Relaxed structures: F-43m ZnS(110) on I4/mmm Rb2CaH4(001)

6 cells of ZnS(110) on 6 of Rb2CaH4(001), with [1-1-1] along [010]; the film is strained by +1.7% and −4.1% in the plane and +0.8% along its normal. The learned potential PET-MAD placed the film on the substrate, for up to three pairs of terminations. DFT then relaxed up to 6 Å on each side of the interface, with the rest of the substrate held and the rest of the film rigid, and the same atoms of each slab alone.

The interface (18 Ca, 72 H, 36 Rb, 60 S and 60 Zn atoms), relaxed in r2SCAN+rVV10:
246
Lattice="8.918 0 0 0 13.3771 0 0 0 53.76" pbc="T T F"
H 0 4.451 7.014
H 4.459 4.451 7.014
H 0 8.91 7.014
H 4.459 8.91 7.014
H 0 13.369 7.014
H 4.459 13.369 7.014
Rb 2.23 2.224 7.11
Rb 6.689 2.224 7.11
Rb 2.23 6.683 7.11
Rb 6.689 6.683 7.11
Rb 2.23 11.142 7.11
Rb 6.689 11.142 7.11
H 2.227 0.002 9.324
Ca 4.458 0.001 9.306
H 6.686 0.002 9.324
Ca 8.917 0.001 9.306
H 0.004 2.231 9.326
H 4.463 2.231 9.326
H 2.227 4.461 9.324
Ca 4.458 4.46 9.306
H 6.686 4.461 9.324
Ca 8.917 4.46 9.306
H 0.004 6.69 9.326
H 4.463 6.69 9.326
H 2.227 8.92 9.324
Ca 4.458 8.919 9.306
H 6.686 8.92 9.324
Ca 8.917 8.919 9.306
H 0.004 11.149 9.326
H 4.463 11.149 9.326
Rb 2.229 2.229 11.48
Rb 6.689 2.229 11.48
Rb 2.229 6.689 11.48
Rb 6.689 6.689 11.48
Rb 2.229 11.148 11.48
Rb 6.689 11.148 11.48
H 0 0 11.604
H 4.459 0 11.604
H 0 4.459 11.604
H 4.459 4.459 11.604
H 0 8.918 11.604
H 4.459 8.918 11.604
H 2.229 2.229 14.356
H 6.689 2.229 14.356
H 2.229 6.689 14.356
H 6.689 6.689 14.356
H 2.229 11.148 14.356
H 6.689 11.148 14.356
Rb 0 0 14.48
Rb 4.459 0 14.48
Rb 0 4.459 14.48
Rb 4.459 4.459 14.48
Rb 0 8.918 14.48
Rb 4.459 8.918 14.48
H 2.229 0 16.658
H 6.689 0 16.658
H 0 2.229 16.658
Ca 2.229 2.229 16.658
H 4.459 2.229 16.658
Ca 6.689 2.229 16.658
H 2.229 4.459 16.658
H 6.689 4.459 16.658
H 0 6.689 16.658
Ca 2.229 6.689 16.658
H 4.459 6.689 16.658
Ca 6.689 6.689 16.658
H 2.229 8.918 16.658
H 6.689 8.918 16.658
H 0 11.148 16.658
Ca 2.229 11.148 16.658
H 4.459 11.148 16.658
Ca 6.689 11.148 16.658
Rb 0 0 18.837
Rb 4.459 0 18.837
Rb 0 4.459 18.837
Rb 4.459 4.459 18.837
Rb 0 8.918 18.837
Rb 4.459 8.918 18.837
H 2.229 2.229 18.96
H 6.689 2.229 18.96
H 2.229 6.689 18.96
H 6.689 6.689 18.96
H 2.229 11.148 18.96
H 6.689 11.148 18.96
H 0 0 21.713
H 4.459 0 21.713
H 0 4.459 21.713
H 4.459 4.459 21.713
H 0 8.918 21.713
H 4.459 8.918 21.713
Rb 2.229 2.229 21.836
Rb 6.689 2.229 21.836
Rb 2.229 6.689 21.836
Rb 6.689 6.689 21.836
Rb 2.229 11.148 21.836
Rb 6.689 11.148 21.836
H 6.668 0.023 23.911
H 0.007 2.231 23.914
Ca 4.459 4.464 23.91
H 6.703 8.89 23.941
H 4.455 11.153 23.916
H 2.22 0.033 24.022
Ca 8.89 0.002 23.974
H 8.901 6.681 24.038
Ca 0.014 8.927 23.996
H 2.236 8.878 23.956
Ca 4.464 8.922 23.982
H 0.005 11.15 23.952
Ca 4.459 13.373 24.039
Ca 0.012 4.443 24.08
H 2.275 4.471 24.078
H 4.479 6.647 24.102
H 4.446 2.279 24.237
H 6.645 4.461 24.248
Rb 6.685 11.121 26.078
H 8.775 0.039 26.202
H 4.547 8.959 26.169
Rb 2.117 2.004 26.286
H 0.136 4.278 26.298
Rb 2.183 6.871 26.296
H 0.036 8.98 26.278
Rb 2.212 11.182 26.337
H 4.47 13.227 26.301
Rb 6.754 6.869 26.368
Rb 6.792 2.156 26.509
H 4.058 5.399 27.765
S 3.879 2.468 29.242
Zn 4.482 4.748 29.151
S 0.935 0.208 29.279
S 6.824 4.632 29.265
S 0.862 6.899 29.323
S 3.825 9.144 29.259
S 6.846 11.328 29.328
Zn 1.765 2.216 29.899
Zn 7.653 6.584 29.926
Zn 1.688 8.893 29.884
Zn 4.673 11.127 29.861
Zn 7.71 13.321 29.862
Zn 4.51 1.477 31.201
Zn 7.425 3.644 31.229
S 3.868 5.811 31.226
Zn 4.445 8.046 31.228
S 6.804 1.396 31.332
Zn 1.593 5.839 31.254
Zn 7.475 10.285 31.294
Zn 1.554 12.573 31.27
S 0.825 3.636 31.366
S 6.758 8.08 31.359
S 0.846 10.347 31.38
S 3.842 12.588 31.358
S 0.854 0.278 33.224
S 3.839 2.509 33.207
S 6.796 4.726 33.217
Zn 4.49 4.754 33.192
S 0.862 6.952 33.207
S 3.833 9.183 33.207
S 6.796 11.42 33.225
Zn 7.471 0.27 33.261
Zn 1.542 2.503 33.264
Zn 7.477 6.942 33.269
Zn 1.539 9.17 33.277
Zn 4.495 11.411 33.261
Zn 4.503 1.397 35.147
S 6.794 1.403 35.145
S 0.849 3.633 35.145
Zn 7.476 3.626 35.147
Zn 1.53 5.856 35.147
S 3.821 5.862 35.145
Zn 4.503 8.085 35.147
S 6.794 8.092 35.145
S 0.849 10.321 35.145
Zn 7.476 10.315 35.147
Zn 1.53 12.544 35.147
S 3.821 12.551 35.145
S 0.849 0.289 37.06
Zn 7.476 0.282 37.062
Zn 1.53 2.511 37.062
S 3.821 2.518 37.06
Zn 4.503 4.741 37.062
S 6.794 4.748 37.06
S 0.849 6.977 37.06
Zn 7.476 6.97 37.062
Zn 1.53 9.2 37.062
S 3.821 9.207 37.06
Zn 4.503 11.429 37.062
S 6.794 11.436 37.06
Zn 4.503 1.397 38.976
S 6.794 1.403 38.975
S 0.849 3.633 38.975
Zn 7.476 3.626 38.976
Zn 1.53 5.856 38.976
S 3.821 5.862 38.975
Zn 4.503 8.085 38.976
S 6.794 8.092 38.975
S 0.849 10.321 38.975
Zn 7.476 10.315 38.976
Zn 1.53 12.544 38.976
S 3.821 12.551 38.975
S 0.849 0.289 40.89
Zn 7.476 0.282 40.891
Zn 1.53 2.511 40.891
S 3.821 2.518 40.89
Zn 4.503 4.741 40.891
S 6.794 4.748 40.89
S 0.849 6.977 40.89
Zn 7.476 6.97 40.891
Zn 1.53 9.2 40.891
S 3.821 9.207 40.89
Zn 4.503 11.429 40.891
S 6.794 11.436 40.89
Zn 4.504 1.385 42.774
S 6.803 1.388 42.825
S 0.857 3.617 42.825
Zn 7.477 3.615 42.774
Zn 1.531 5.844 42.774
S 3.83 5.847 42.825
Zn 4.504 8.074 42.774
S 6.803 8.076 42.825
S 0.857 10.306 42.825
Zn 7.477 10.303 42.774
Zn 1.531 12.533 42.774
S 3.83 12.535 42.825
S 0.85 0.293 44.689
S 3.823 2.522 44.689
S 6.795 4.752 44.689
S 0.85 6.981 44.689
S 3.823 9.211 44.689
S 6.795 11.441 44.689
Zn 7.474 0.297 44.804
Zn 1.529 2.527 44.804
Zn 4.501 4.756 44.804
Zn 7.474 6.986 44.804
Zn 1.529 9.215 44.804
Zn 4.501 11.445 44.804
Zn 4.694 1.067 46.184
Zn 7.667 3.297 46.184
Zn 1.721 5.526 46.184
Zn 4.694 7.756 46.184
Zn 7.667 9.986 46.184
Zn 1.721 12.215 46.184
S 6.832 1.312 46.77
S 0.887 3.542 46.77
S 3.86 5.771 46.77
S 6.832 8.001 46.77
S 0.887 10.23 46.77
S 3.86 12.46 46.77

The strained slab of F-43m ZnS(110) alone (60 S and 60 Zn atoms), relaxed in r2SCAN+rVV10:
120
Lattice="8.918 0 0 0 13.3771 0 0 0 30.72" pbc="T T F"
S 0.886 0.19 6.609
S 3.86 2.421 6.609
S 6.832 4.65 6.608
S 0.886 6.88 6.609
S 3.859 9.109 6.607
S 6.832 11.337 6.607
Zn 1.723 2.174 7.194
Zn 4.694 4.405 7.193
Zn 7.666 6.635 7.192
Zn 1.72 8.864 7.193
Zn 4.694 11.093 7.193
Zn 7.667 13.321 7.193
Zn 4.499 1.404 8.575
Zn 7.472 3.634 8.574
Zn 1.526 5.864 8.575
Zn 4.499 8.093 8.574
Zn 7.471 10.322 8.574
Zn 1.526 12.551 8.575
S 6.793 1.4 8.69
S 0.847 3.629 8.691
S 3.819 5.86 8.691
S 6.793 8.089 8.69
S 0.846 10.317 8.691
S 3.819 12.547 8.691
S 0.854 0.266 10.556
Zn 7.474 0.262 10.603
Zn 1.529 2.492 10.603
S 3.827 2.495 10.556
Zn 4.501 4.721 10.603
S 6.8 4.724 10.556
S 0.853 6.954 10.556
Zn 7.473 6.951 10.603
Zn 1.528 9.18 10.604
S 3.826 9.183 10.555
Zn 4.501 11.41 10.604
S 6.798 11.413 10.556
Zn 4.499 1.393 12.49
S 6.79 1.4 12.488
S 0.845 3.629 12.488
Zn 7.472 3.623 12.49
Zn 1.527 5.852 12.49
S 3.818 5.859 12.488
Zn 4.499 8.082 12.49
S 6.79 8.089 12.488
S 0.845 10.318 12.488
Zn 7.472 10.311 12.49
Zn 1.527 12.541 12.49
S 3.818 12.548 12.488
S 0.845 0.285 14.403
Zn 7.472 0.278 14.404
Zn 1.527 2.508 14.404
S 3.818 2.515 14.403
Zn 4.499 4.737 14.404
S 6.79 4.744 14.403
S 0.845 6.974 14.403
Zn 7.472 6.967 14.404
Zn 1.527 9.196 14.404
S 3.818 9.203 14.403
Zn 4.499 11.426 14.404
S 6.79 11.433 14.403
Zn 4.499 1.393 16.319
S 6.79 1.4 16.318
S 0.845 3.629 16.318
Zn 7.472 3.623 16.319
Zn 1.527 5.852 16.319
S 3.818 5.859 16.318
Zn 4.499 8.082 16.319
S 6.79 8.089 16.318
S 0.845 10.318 16.318
Zn 7.472 10.311 16.319
Zn 1.527 12.541 16.319
S 3.818 12.548 16.318
S 0.845 0.285 18.233
Zn 7.472 0.278 18.234
Zn 1.527 2.508 18.234
S 3.818 2.515 18.233
Zn 4.499 4.737 18.234
S 6.79 4.744 18.233
S 0.845 6.974 18.233
Zn 7.472 6.967 18.234
Zn 1.527 9.196 18.234
S 3.818 9.203 18.233
Zn 4.499 11.426 18.234
S 6.79 11.433 18.233
Zn 4.5 1.382 20.117
Zn 7.473 3.611 20.117
Zn 1.527 5.841 20.117
Zn 4.5 8.07 20.117
Zn 7.473 10.3 20.117
Zn 1.527 12.529 20.117
S 6.799 1.384 20.168
S 0.854 3.614 20.168
S 3.826 5.843 20.168
S 6.799 8.073 20.168
S 0.854 10.303 20.168
S 3.826 12.532 20.168
S 0.846 0.29 22.031
S 3.819 2.519 22.031
S 6.791 4.749 22.031
S 0.846 6.978 22.031
S 3.819 9.208 22.031
S 6.791 11.437 22.031
Zn 7.47 0.294 22.147
Zn 1.525 2.523 22.147
Zn 4.497 4.753 22.147
Zn 7.47 6.982 22.147
Zn 1.525 9.212 22.147
Zn 4.497 11.441 22.147
Zn 4.69 1.064 23.527
Zn 7.663 3.294 23.527
Zn 1.717 5.523 23.527
Zn 4.69 7.753 23.527
Zn 7.663 9.982 23.527
Zn 1.717 12.212 23.527
S 6.829 1.309 24.113
S 0.883 3.538 24.113
S 3.856 5.768 24.113
S 6.829 7.997 24.113
S 0.883 10.227 24.113
S 3.856 12.456 24.113
